Relaxed structures: Ta4GaAlC2

In Ta4GaAlC2, one C atom in 8 was replaced by B, N or P. All runs used one cell of 32 atoms, in which the atoms and the lattice relaxed.

B substituting for C in Ta4GaAlC2 (P-6m2), 1 in 8, relaxed in r2SCAN:
{"group": "P3m1", "cell": {"a": 6.19, "c": 13.782}, "sites": [["Al", "1b", "1/3", "2/3", 0.5008], ["Al", "3d", 0.3349, 0.1675, 0.5004], ["B", "1a", 0, 0, 0.2477], ["C", "1a", 0, 0, 0.7522], ["C", "3d", 0, 0.5, 0.2478], ["C", "3d", 0, 0.5, 0.7522], ["Ga", "1c", "2/3", "1/3", 0.9991], ["Ga", "3d", 0.1674, 0.3348, 0.9997], ["Ta", "1b", "1/3", "2/3", 0.1578], ["Ta", "1b", "1/3", "2/3", 0.8419], ["Ta", "1c", "2/3", "1/3", 0.3381], ["Ta", "1c", "2/3", "1/3", 0.6623], ["Ta", "3d", 0.1666, 0.3332, 0.6618], ["Ta", "3d", 0.1678, 0.3357, 0.3394], ["Ta", "3d", 0.3331, 0.1666, 0.8424], ["Ta", "3d", 0.3357, 0.1679, 0.1563]]}

B substituting for C in Ta4GaAlC2 (P-6m2), 1 in 8, relaxed in PBEsol:
{"group": "P3m1", "cell": {"a": 6.171, "c": 13.706}, "sites": [["Al", "1b", "1/3", "2/3", 0.5009], ["Al", "3d", 0.3346, 0.1673, 0.5004], ["B", "1a", 0, 0, 0.2476], ["C", "1a", 0, 0, 0.7523], ["C", "3d", 0, 0.5, 0.7523], ["C", "3d", 0.5, 0, 0.2477], ["Ga", "1c", "2/3", "1/3", 0.9989], ["Ga", "3d", 0.1673, 0.3346, 0.9997], ["Ta", "1b", "1/3", "2/3", 0.158], ["Ta", "1b", "1/3", "2/3", 0.8417], ["Ta", "1c", "2/3", "1/3", 0.3376], ["Ta", "1c", "2/3", "1/3", 0.6627], ["Ta", "3d", 0.1666, 0.3332, 0.6623], ["Ta", "3d", 0.1681, 0.3362, 0.3392], ["Ta", "3d", 0.3332, 0.1666, 0.8422], ["Ta", "3d", 0.3363, 0.1681, 0.1564]]}

N substituting for C in Ta4GaAlC2 (P-6m2), 1 in 8, relaxed in r2SCAN:
{"group": "P3m1", "cell": {"a": 6.171, "c": 13.759}, "sites": [["Al", "1b", "1/3", "2/3", 0.4996], ["Al", "3d", 0.3329, 0.1665, 0.4998], ["C", "1a", 0, 0, 0.7522], ["C", "3d", 0, 0.5, 0.7522], ["C", "3d", 0.0001, 0.5001, 0.2478], ["Ga", "1c", "2/3", "1/3", 0.0004], ["Ga", "3d", 0.1664, 0.3327, 0.0001], ["N", "1a", 0, 0, 0.2479], ["Ta", "1b", "1/3", "2/3", 0.1575], ["Ta", "1b", "1/3", "2/3", 0.8429], ["Ta", "1c", "2/3", "1/3", 0.3379], ["Ta", "1c", "2/3", "1/3", 0.6615], ["Ta", "3d", 0.1667, 0.3334, 0.6617], ["Ta", "3d", 0.1672, 0.3344, 0.3381], ["Ta", "3d", 0.3335, 0.1668, 0.8427], ["Ta", "3d", 0.3341, 0.1671, 0.1576]]}

N substituting for C in Ta4GaAlC2 (P-6m2), 1 in 8, relaxed in PBEsol:
{"group": "P3m1", "cell": {"a": 6.153, "c": 13.682}, "sites": [["Al", "1b", "1/3", "2/3", 0.4996], ["Al", "3d", 0.3329, 0.1665, 0.4999], ["C", "1a", 0, 0, 0.7523], ["C", "3d", 0, 0.5, 0.7522], ["C", "3d", 0.0001, 0.5001, 0.2478], ["Ga", "1c", "2/3", "1/3", 0.0005], ["Ga", "3d", 0.1664, 0.3328, 0.0001], ["N", "1a", 0, 0, 0.2479], ["Ta", "1b", "1/3", "2/3", 0.1576], ["Ta", "1b", "1/3", "2/3", 0.8427], ["Ta", "1c", "2/3", "1/3", 0.3377], ["Ta", "1c", "2/3", "1/3", 0.6618], ["Ta", "3d", 0.1667, 0.3334, 0.662], ["Ta", "3d", 0.167, 0.3341, 0.3375], ["Ta", "3d", 0.3335, 0.1668, 0.8425], ["Ta", "3d", 0.3338, 0.1669, 0.1581]]}

P substituting for C in Ta4GaAlC2 (P-6m2), 1 in 8, relaxed in r2SCAN:
{"group": "P3m1", "cell": {"a": 6.257, "c": 13.768}, "sites": [["Al", "1b", "1/3", "2/3", 0.5048], ["Al", "3d", 0.3391, 0.1696, 0.5019], ["C", "1a", 0, 0, 0.7522], ["C", "3d", 0.0002, 0.5001, 0.248], ["C", "3d", 0.5001, 0.0002, 0.7523], ["Ga", "1c", "2/3", "1/3", 0.9942], ["Ga", "3d", 0.1698, 0.3396, 0.9982], ["P", "1a", 0, 0, 0.2474], ["Ta", "1b", "1/3", "2/3", 0.1594], ["Ta", "1b", "1/3", "2/3", 0.8406], ["Ta", "1c", "2/3", "1/3", 0.3365], ["Ta", "1c", "2/3", "1/3", 0.6636], ["Ta", "3d", 0.1663, 0.3326, 0.6629], ["Ta", "3d", 0.1756, 0.3512, 0.3444], ["Ta", "3d", 0.3323, 0.1661, 0.8416], ["Ta", "3d", 0.3525, 0.1762, 0.1512]]}

P substituting for C in Ta4GaAlC2 (P-6m2), 1 in 8, relaxed in PBEsol:
{"group": "P3m1", "cell": {"a": 6.237, "c": 13.696}, "sites": [["Al", "1b", "1/3", "2/3", 0.5052], ["Al", "3d", 0.3382, 0.1691, 0.5019], ["C", "1a", 0, 0, 0.7523], ["C", "3d", 0.0001, 0.5, 0.2478], ["C", "3d", 0.5001, 0.0002, 0.7524], ["Ga", "1c", "2/3", "1/3", 0.994], ["Ga", "3d", 0.1694, 0.3387, 0.9982], ["P", "1a", 0, 0, 0.2475], ["Ta", "1b", "1/3", "2/3", 0.1594], ["Ta", "1b", "1/3", "2/3", 0.8406], ["Ta", "1c", "2/3", "1/3", 0.3363], ["Ta", "1c", "2/3", "1/3", 0.6638], ["Ta", "3d", 0.1663, 0.3327, 0.6633], ["Ta", "3d", 0.176, 0.352, 0.3439], ["Ta", "3d", 0.3324, 0.1662, 0.8413], ["Ta", "3d", 0.3528, 0.1764, 0.1516]]}
